Relaxed crystal structures

LiLu2CuTe4 (P3m1), relaxed in r2SCAN+rVV10:
{"group": "P3m1", "cell": {"a": 4.248, "c": 13.855}, "sites": [["Lu", "1a", 0, 0, 0], ["Te", "1b", "1/3", "2/3", 0.1309], ["Cu", "1c", "2/3", "1/3", 0.1867], ["Te", "1c", "2/3", "1/3", 0.371], ["Lu", "1a", 0, 0, 0.4914], ["Te", "1b", "1/3", "2/3", 0.6222], ["Li", "1a", 0, 0, 0.7394], ["Te", "1c", "2/3", "1/3", 0.8752]]}

LuYCu2Te4 (P2/m), relaxed in r2SCAN+rVV10:
{"group": "P2/m", "cell": {"a": 7.426, "b": 4.281, "c": 6.856, "beta": 87.81}, "sites": [["Y", "1a", 0, 0, 0], ["Lu", "1e", 0.5, 0.5, 0], ["Cu", "2m", 0.6494, 0, 0.3652], ["Te", "2m", 0.3226, 0, 0.2542], ["Te", "2n", 0.8253, 0.5, 0.264]]}
